Relaxed surfaces of PbSn3O8 (Cmmm)

Miller indices refer to the conventional cell with roughly a = 6.8 Å, b = 6.8 Å, c = 6.5 Å. A slab's termination, or an adsorbate's site, needn't be the most stable one. Unless it was free, the lattice is the bulk crystal's, which may come from another functional.

A (010) slab (48 O, 6 Pb and 18 Sn atoms), relaxed in r2SCAN+rVV10 with the first 24 atoms held:
72
Lattice="6.4978 0 0 0 6.7919 0 0 0 34.0316" pbc="T T F"
O 1.691 0 13.983
O 4.806 0 13.983
Pb 0 0 15.323
Sn 3.249 0 15.323
O 0 2.136 15.323
O 3.249 2.074 15.323
Sn 1.65 3.396 15.323
Sn 4.848 3.396 15.323
O 0 4.656 15.323
O 3.249 4.718 15.323
O 1.691 0 16.663
O 4.806 0 16.663
O 1.691 3.396 17.369
O 4.806 3.396 17.369
Sn 1.65 0 18.709
Sn 4.848 0 18.709
O 0 1.26 18.709
O 3.249 1.322 18.709
Pb 0 3.396 18.709
Sn 3.249 3.396 18.709
O 0 5.532 18.709
O 3.249 5.47 18.709
O 1.691 3.396 20.049
O 4.806 3.396 20.049
O 1.72 0 7.168
O 4.777 0 7.168
Pb 0 0 8.295
Sn 3.249 0 8.449
O 3.249 2.139 8.399
O 0 2.183 8.413
O 0 4.609 8.413
O 3.249 4.652 8.399
Sn 1.639 3.396 8.658
Sn 4.859 3.396 8.658
O 1.681 0 9.861
O 4.817 0 9.861
O 1.688 3.396 10.639
O 4.81 3.396 10.639
Sn 1.65 0 11.894
Sn 4.848 0 11.894
O 3.249 1.335 11.943
O 3.249 5.456 11.943
O 0 1.274 11.954
Pb 0 3.396 12.016
Sn 3.249 3.396 11.984
O 0 5.518 11.954
O 1.698 3.396 13.296
O 4.8 3.396 13.296
O 1.698 0 20.736
O 4.8 0 20.736
Pb 0 0 22.015
Sn 3.249 0 22.048
O 0 2.122 22.078
O 3.249 2.061 22.089
Sn 1.65 3.396 22.137
Sn 4.848 3.396 22.137
O 0 4.67 22.078
O 3.249 4.731 22.089
O 1.688 0 23.393
O 4.81 0 23.393
O 1.681 3.396 24.17
O 4.817 3.396 24.17
Sn 1.639 0 25.373
Sn 4.859 0 25.373
O 0 1.213 25.619
O 3.249 1.257 25.633
Sn 3.249 3.396 25.583
O 3.249 5.535 25.633
O 0 5.579 25.619
Pb 0 3.396 25.737
O 1.72 3.396 26.864
O 4.777 3.396 26.864
